Relaxed structures: InAs0.5625Sb0.4375/AlSb on AlSb(001)

Each layer is strained to the substrate's lattice, and an alloy is one quasirandom cell.

A superlattice of the two layers (Al24As15In24Sb33), relaxed in r2SCAN:
96
Lattice="8.7186 0 0 0 8.7186 0 0 0 37.6719" pbc="T T T"
In 0.082 0.027 0.77
In 4.267 8.715 0.809
In 8.708 4.333 0.871
In 4.375 4.359 0.906
As 2.158 0.021 2.384
Sb 6.551 0.012 2.416
As 2.166 4.342 2.382
As 6.558 4.333 2.441
In 2.171 2.187 3.936
In 2.117 6.537 3.863
In 6.634 6.449 4.016
In 6.537 2.253 4.085
As 0.049 2.193 5.527
As 4.301 2.197 5.529
As 0.07 6.525 5.531
Sb 4.32 6.53 5.579
In 0.082 0.003 7.041
In 0.092 4.356 7.059
In 4.264 0.121 7.161
In 4.251 4.246 7.181
As 2.135 0.039 8.723
Sb 6.571 0.048 8.741
As 2.132 4.319 8.724
Sb 6.569 4.318 8.744
In 2.168 6.526 10.185
In 2.095 2.193 10.305
In 6.523 6.545 10.407
In 6.662 2.18 10.532
As 0.089 2.209 12.033
Sb 4.309 2.195 12.038
Sb 0.059 6.523 12.023
Sb 4.276 6.511 12.035
In 0.115 0.107 13.603
In 0.032 4.265 13.695
In 4.225 8.714 13.731
In 4.339 4.35 13.815
Sb 6.573 0.027 15.241
As 2.124 0.037 15.311
As 2.142 4.324 15.304
As 6.584 4.311 15.256
In 6.663 6.443 16.809
In 2.071 6.535 16.765
In 2.164 2.187 16.879
In 6.548 2.253 16.926
As 4.346 2.198 18.432
As 0.018 6.521 18.448
Sb 4.355 6.525 18.39
As 0.01 2.195 18.455
Al 8.717 0.003 19.727
Al 4.364 0.106 19.788
Al 4.342 4.259 19.822
Al 0.019 4.355 19.757
Sb 2.165 0.016 21.302
Sb 6.556 0.018 21.306
Sb 2.163 4.343 21.344
Sb 6.556 4.344 21.311
Al 2.181 6.548 22.848
Al 6.538 6.54 22.838
Al 2.159 2.17 22.882
Al 6.562 2.18 22.872
Sb 4.363 2.177 24.399
Sb 8.717 2.177 24.44
Sb 4.362 6.542 24.394
Sb 8.717 6.543 24.395
Al 4.362 -0.001 25.948
Al 4.36 4.36 25.945
Al 0.001 4.37 25.959
Al 8.718 8.709 25.962
Sb 2.184 4.363 27.5
Sb 6.537 4.363 27.501
Sb 2.183 8.716 27.5
Sb 6.537 8.716 27.5
Al 2.181 2.179 29.047
Al 6.539 2.177 29.044
Al 2.182 6.54 29.05
Al 6.539 6.542 29.048
Sb 4.362 2.175 30.594
Sb 8.717 2.175 30.594
Sb 4.362 6.545 30.591
Sb 8.717 6.543 30.595
Al 4.369 4.364 32.127
Al 8.709 4.359 32.134
Al 4.358 8.716 32.148
Al 0.003 0 32.153
Sb 2.184 4.363 33.653
Sb 6.535 4.363 33.692
Sb 2.184 8.714 33.705
Sb 6.536 8.714 33.698
Al 2.196 2.207 35.217
Al 6.525 2.181 35.238
Al 2.18 6.511 35.234
Al 6.539 6.538 35.256
Sb 0.011 2.209 36.724
Sb 4.35 2.205 36.778
Sb 0.01 6.512 36.774
Sb 4.349 6.51 36.777
